Relaxed structures from a DFT study of the Σ59 (553)[1-10] symmetric tilt grain boundary in diamond-cubic Si

They can include metastable forms and reference structures, such as a clean host or a free molecule. Learned potentials proposed many of the starting structures, and made any amorphous part.

One form of the boundary (Si88), relaxed in r2SCAN:
88
Lattice="3.8497 0 0 1.9248 14.7849 0 0 0 31.3027" pbc="T T T"
Si 0.962 5.376 0.268
Si 4.812 9.915 0.409
Si 2.887 8.648 0.981
Si 2.887 13.148 1.013
Si 4.812 11.939 1.628
Si 2.887 1.621 1.85
Si 0.962 0.362 2.264
Si 0.962 4.848 2.564
Si 2.887 3.609 3.152
Si 2.887 8.109 3.293
Si 0.962 6.812 3.833
Si 4.812 11.465 3.953
Si 2.887 10.198 4.394
Si 2.887 14.681 4.532
Si 4.812 13.505 5.177
Si 2.887 3.073 5.494
Si 0.962 1.806 5.913
Si 0.962 6.176 6.133
Si 2.887 9.551 6.6
Si 2.887 4.99 6.877
Si 4.812 8.288 7.044
Si 4.812 14.022 7.512
Si 0.962 0.557 7.916
Si 2.887 10.953 8.46
Si 4.812 12.181 8.892
Si 4.812 7.997 9.339
Si 2.887 4.708 9.37
Si 2.887 9.157 9.918
Si 0.962 1.345 10.174
Si 0.962 5.84 10.165
Si 2.887 2.652 10.633
Si 4.812 12.882 11.129
Si 2.887 14.175 11.559
Si 2.887 9.712 12.116
Si 0.962 6.36 12.499
Si 4.812 10.968 12.506
Si 2.887 3.141 13.034
Si 2.887 7.601 13.116
Si 0.962 4.356 13.711
Si 2.887 14.671 13.876
Si 2.887 1.158 14.343
Si 4.812 11.456 14.755
Si 2.887 12.7 15.214
Si 2.887 8.131 15.407
Si 4.812 9.409 15.92
Si 0.962 4.87 16.06
Si 2.887 6.137 16.632
Si 2.887 1.637 16.665
Si 0.962 2.846 17.279
Si 2.887 13.164 17.501
Si 4.812 14.423 17.916
Si 4.812 9.937 18.216
Si 2.887 11.176 18.803
Si 2.887 6.676 18.945
Si 4.812 7.973 19.484
Si 0.962 3.32 19.604
Si 2.887 4.587 20.045
Si 2.887 0.104 20.183
Si 0.962 1.28 20.828
Si 2.887 11.712 21.145
Si 4.812 12.979 21.565
Si 4.812 8.609 21.785
Si 2.887 5.234 22.252
Si 2.887 9.795 22.528
Si 0.962 6.497 22.695
Si 0.962 0.763 23.163
Si 4.812 14.228 23.567
Si 2.887 3.832 24.111
Si 0.962 2.603 24.543
Si 0.962 6.787 24.991
Si 2.887 10.077 25.021
Si 2.887 5.628 25.569
Si 4.812 8.945 25.816
Si 4.812 13.44 25.825
Si 2.887 12.133 26.285
Si 0.962 1.903 26.78
Si 2.887 0.61 27.21
Si 2.887 5.073 27.767
Si 0.962 3.817 28.157
Si 4.812 8.425 28.15
Si 2.887 11.643 28.685
Si 2.887 7.184 28.767
Si 4.812 10.429 29.363
Si 2.887 0.114 29.527
Si 2.887 13.627 29.994
Si 0.962 3.329 30.406
Si 2.887 2.085 30.865
Si 2.887 6.654 31.059

One form of the boundary (Si88), relaxed in r2SCAN:
88
Lattice="3.8497 0 0 1.9248 14.7849 0 0 0 31.5231" pbc="T T T"
Si 3.85 11.228 0.129
Si 1.925 14.634 0.657
Si 1.925 10.026 0.764
Si 3.85 13.344 1.113
Si 1.925 3.08 1.426
Si 3.85 1.824 1.921
Si 3.85 6.295 2.318
Si 1.925 5.014 2.82
Si 1.925 9.565 3.102
Si 3.85 12.817 3.366
Si 3.85 8.309 3.62
Si 3.85 1.267 4.181
Si 1.925 11.687 4.152
Si 3.85 14.782 4.577
Si 1.925 4.44 5.146
Si 3.85 3.143 5.586
Si 3.85 7.773 5.933
Si 1.925 6.457 6.4
Si 1.925 12.302 6.513
Si 3.85 13.652 6.604
Si 3.85 2.009 7.647
Si 3.85 9.317 7.797
Si 1.925 0.673 8.021
Si 1.925 10.633 8.19
Si 1.925 6.367 8.778
Si 3.85 7.58 9.362
Si 3.85 3.177 9.651
Si 1.925 4.425 10.052
Si 1.925 0.104 10.305
Si 1.925 11.403 10.539
Si 3.85 1.263 10.975
Si 3.85 12.673 11.134
Si 3.85 8.219 11.609
Si 1.925 9.505 12.02
Si 1.925 5.019 12.335
Si 3.85 6.252 12.914
Si 3.85 1.78 13.202
Si 3.85 13.175 13.509
Si 1.925 3.056 13.624
Si 1.925 14.416 14.132
Si 1.925 9.976 14.357
Si 3.85 11.225 14.867
Si 3.85 6.746 15.235
Si 1.925 8.017 15.729
Si 1.925 3.557 15.89
Si 3.85 0.151 16.418
Si 3.85 4.758 16.526
Si 1.925 1.441 16.875
Si 3.85 11.705 17.187
Si 1.925 12.961 17.683
Si 1.925 8.49 18.079
Si 3.85 9.771 18.581
Si 3.85 5.22 18.864
Si 1.925 1.968 19.128
Si 1.925 6.475 19.382
Si 3.85 3.098 19.914
Si 1.925 13.518 19.943
Si 1.925 0.003 20.338
Si 3.85 10.345 20.907
Si 1.925 11.642 21.347
Si 1.925 7.012 21.695
Si 3.85 8.328 22.162
Si 3.85 2.483 22.274
Si 1.925 1.133 22.365
Si 1.925 12.776 23.409
Si 1.925 5.468 23.559
Si 3.85 14.112 23.782
Si 3.85 4.152 23.952
Si 3.85 8.418 24.54
Si 1.925 7.205 25.123
Si 1.925 11.608 25.413
Si 3.85 10.359 25.814
Si 3.85 14.681 26.067
Si 3.85 3.382 26.301
Si 1.925 13.522 26.736
Si 1.925 2.111 26.896
Si 1.925 6.565 27.371
Si 3.85 5.28 27.781
Si 3.85 9.766 28.097
Si 1.925 8.532 28.676
Si 1.925 13.005 28.963
Si 1.925 1.61 29.271
Si 3.85 11.729 29.385
Si 3.85 0.369 29.894
Si 3.85 4.809 30.119
Si 1.925 3.56 30.629
Si 1.925 8.039 30.997
Si 3.85 6.768 31.491

One form of the boundary (Si84), relaxed in r2SCAN:
84
Lattice="3.8497 0 0 1.9248 14.7849 0 0 0 30.1185" pbc="T T T"
Si 2.887 6.395 0.116
Si 0.962 5.148 0.671
Si 4.812 9.613 0.794
Si 2.887 8.393 1.41
Si 2.887 12.905 1.515
Si 4.812 11.639 1.938
Si 2.887 1.487 2.195
Si 0.962 0.195 2.646
Si 0.962 4.668 3.036
Si 2.887 3.402 3.586
Si 2.887 7.932 3.78
Si 4.812 11.13 4.17
Si 0.962 6.684 4.323
Si 2.887 10.009 4.934
Si 2.887 14.425 4.915
Si 4.812 13.144 5.308
Si 2.887 2.828 5.908
Si 0.962 1.516 6.331
Si 0.962 6.17 6.653
Si 2.887 4.855 7.145
Si 2.887 10.664 7.279
Si 4.812 12.017 7.339
Si 0.962 0.367 8.389
Si 4.812 7.71 8.527
Si 4.812 13.814 8.76
Si 2.887 9.015 8.966
Si 2.887 4.759 9.526
Si 0.962 5.984 10.093
Si 0.962 1.538 10.392
Si 2.887 2.794 10.777
Si 4.812 13.242 11.044
Si 2.887 9.783 11.324
Si 2.887 14.395 11.708
Si 4.812 11.048 11.926
Si 0.962 6.637 12.334
Si 2.887 7.906 12.816
Si 2.887 3.384 13.059
Si 0.962 4.649 13.571
Si 0.962 0.112 13.933
Si 2.887 1.385 14.32
Si 4.812 11.551 14.318
Si 2.887 12.784 14.949
Si 2.887 8.39 15.175
Si 4.812 9.637 15.73
Si 0.962 5.172 15.854
Si 2.887 6.392 16.469
Si 2.887 1.88 16.574
Si 0.962 3.146 16.998
Si 2.887 13.298 17.254
Si 4.812 14.59 17.706
Si 4.812 10.116 18.095
Si 2.887 11.383 18.645
Si 2.887 6.853 18.839
Si 0.962 3.655 19.23
Si 4.812 8.101 19.382
Si 2.887 0.36 19.974
Si 2.887 4.776 19.993
Si 0.962 1.641 20.367
Si 2.887 11.957 20.967
Si 4.812 13.269 21.39
Si 4.812 8.615 21.712
Si 2.887 9.929 22.204
Si 2.887 4.121 22.338
Si 0.962 2.768 22.399
Si 4.812 14.417 23.448
Si 0.962 7.074 23.586
Si 0.962 0.971 23.82
Si 2.887 5.77 24.025
Si 2.887 10.026 24.586
Si 4.812 8.801 25.153
Si 4.812 13.247 25.452
Si 2.887 11.991 25.836
Si 0.962 1.542 26.103
Si 2.887 5.001 26.383
Si 2.887 0.39 26.768
Si 0.962 3.736 26.985
Si 4.812 8.148 27.393
Si 2.887 6.879 27.875
Si 2.887 11.401 28.118
Si 4.812 10.136 28.63
Si 4.812 14.673 28.992
Si 0.962 3.234 29.377
Si 2.887 13.4 29.38
Si 2.887 2.001 30.009

The cleaved cell (Si88), relaxed in r2SCAN with forces of up to 0.15 eV/Å left:
88
Lattice="3.8497 0 0 1.9248 14.7849 0 0 0 44.5231" pbc="T T F"
Si 3.85 7.99 7.184
Si 1.925 6.696 7.341
Si 3.85 3.237 7.43
Si 1.925 4.456 7.855
Si 3.85 14.728 8.129
Si 3.85 1.188 8.532
Si 1.925 11.441 8.813
Si 3.85 12.682 9.238
Si 3.85 8.278 9.536
Si 1.925 9.486 10.092
Si 1.925 5.053 10.202
Si 3.85 6.282 10.792
Si 3.85 1.742 10.852
Si 1.925 3.008 11.372
Si 3.85 13.205 11.558
Si 1.925 14.472 12.032
Si 1.925 9.964 12.391
Si 3.85 11.218 12.859
Si 3.85 6.735 13.133
Si 1.925 3.516 13.682
Si 1.925 7.981 13.687
Si 3.85 0.19 14.319
Si 3.85 4.714 14.353
Si 1.925 1.456 14.775
Si 3.85 11.706 15.151
Si 1.925 12.976 15.583
Si 1.925 8.464 16.02
Si 3.85 9.749 16.514
Si 3.85 5.183 16.716
Si 1.925 1.968 17.029
Si 1.925 6.43 17.27
Si 3.85 3.086 17.818
Si 1.925 13.514 17.845
Si 3.85 14.779 18.231
Si 3.85 10.318 18.83
Si 1.925 11.622 19.245
Si 1.925 6.966 19.591
Si 3.85 8.286 20.061
Si 3.85 2.47 20.17
Si 1.925 1.123 20.256
Si 1.925 12.761 21.302
Si 1.925 5.436 21.464
Si 3.85 14.097 21.671
Si 3.85 4.128 21.853
Si 3.85 8.388 22.44
Si 1.925 7.177 23.021
Si 1.925 11.584 23.304
Si 3.85 10.341 23.709
Si 3.85 14.652 23.958
Si 3.85 3.357 24.19
Si 1.925 13.495 24.631
Si 1.925 2.087 24.778
Si 1.925 6.548 25.27
Si 3.85 5.262 25.669
Si 3.85 9.763 26
Si 1.925 8.528 26.563
Si 1.925 12.992 26.865
Si 1.925 1.593 27.147
Si 3.85 11.727 27.307
Si 3.85 0.362 27.774
Si 3.85 4.79 28
Si 1.925 3.541 28.505
Si 1.925 8.043 28.881
Si 3.85 6.767 29.347
Si 3.85 11.241 29.59
Si 1.925 14.642 30.062
Si 1.925 10.027 30.198
Si 3.85 13.381 30.559
Si 1.925 3.057 30.818
Si 3.85 1.815 31.34
Si 3.85 6.28 31.679
Si 1.925 5.003 32.171
Si 1.925 9.574 32.54
Si 3.85 12.881 32.829
Si 3.85 8.283 32.986
Si 3.85 1.286 33.619
Si 1.925 11.74 33.556
Si 1.925 0.057 34.119
Si 1.925 4.369 34.466
Si 3.85 3.15 35.013
Si 3.85 7.557 35.262
Si 1.925 6.334 35.673
Si 1.925 12.278 35.909
Si 3.85 13.593 36.189
Si 3.85 9.526 36.468
Si 1.925 0.984 36.86
Si 3.85 2.236 37.196
Si 1.925 10.424 37.339

The cleaved cell (Si88, net moment 2 μB), relaxed in r2SCAN:
88
Lattice="3.8497 0 0 1.9248 14.7849 0 0 0 44.5231" pbc="T T F"
Si 3.85 2.919 7.149
Si 1.925 1.631 7.319
Si 1.925 12.947 7.432
Si 3.85 14.17 7.835
Si 3.85 9.679 8.146
Si 1.925 10.913 8.558
Si 1.925 6.43 8.811
Si 3.85 7.656 9.284
Si 3.85 3.252 9.5
Si 1.925 4.471 10.06
Si 3.85 14.759 10.183
Si 3.85 1.232 10.709
Si 1.925 11.448 10.875
Si 3.85 12.704 11.374
Si 3.85 8.184 11.613
Si 1.925 9.433 12.129
Si 1.925 4.98 12.356
Si 3.85 6.212 12.921
Si 3.85 1.7 13.02
Si 1.925 2.961 13.543
Si 3.85 13.181 13.685
Si 1.925 14.435 14.184
Si 1.925 9.91 14.449
Si 3.85 11.165 14.941
Si 3.85 6.695 15.25
Si 1.925 3.471 15.835
Si 1.925 7.945 15.789
Si 3.85 0.144 16.465
Si 3.85 4.675 16.486
Si 1.925 1.411 16.919
Si 3.85 11.651 17.247
Si 1.925 12.918 17.7
Si 1.925 8.426 18.128
Si 3.85 9.706 18.629
Si 3.85 5.144 18.843
Si 1.925 1.92 19.168
Si 1.925 6.392 19.389
Si 3.85 3.044 19.946
Si 1.925 13.456 19.966
Si 3.85 14.724 20.357
Si 3.85 10.271 20.951
Si 1.925 11.574 21.377
Si 1.925 6.918 21.711
Si 3.85 8.237 22.185
Si 3.85 2.42 22.296
Si 1.925 1.074 22.38
Si 1.925 12.724 23.431
Si 1.925 5.378 23.581
Si 3.85 14.059 23.803
Si 3.85 4.069 23.985
Si 3.85 8.343 24.564
Si 1.925 7.123 25.131
Si 1.925 11.551 25.434
Si 3.85 10.307 25.824
Si 3.85 14.612 26.09
Si 3.85 3.292 26.335
Si 1.925 13.463 26.767
Si 1.925 2.028 26.947
Si 1.925 6.485 27.374
Si 3.85 5.2 27.79
Si 3.85 9.733 28.11
Si 1.925 8.483 28.625
Si 1.925 12.962 28.999
Si 1.925 1.519 29.338
Si 3.85 11.704 29.426
Si 3.85 0.292 29.997
Si 3.85 4.72 30.119
Si 1.925 3.481 30.663
Si 1.925 7.987 30.915
Si 3.85 6.724 31.394
Si 3.85 11.219 31.702
Si 1.925 9.974 32.191
Si 1.925 14.56 32.316
Si 3.85 13.291 32.843
Si 1.925 2.998 32.995
Si 3.85 1.768 33.564
Si 3.85 6.273 33.717
Si 1.925 5.02 34.226
Si 1.925 9.483 34.478
Si 3.85 8.259 35.011
Si 3.85 12.749 35.171
Si 1.925 11.51 35.625
Si 3.85 1.222 35.879
Si 3.85 14.775 36.306
Si 1.925 4.451 36.57
Si 3.85 3.244 37.022
Si 1.925 6.681 37.161
Si 3.85 7.977 37.374
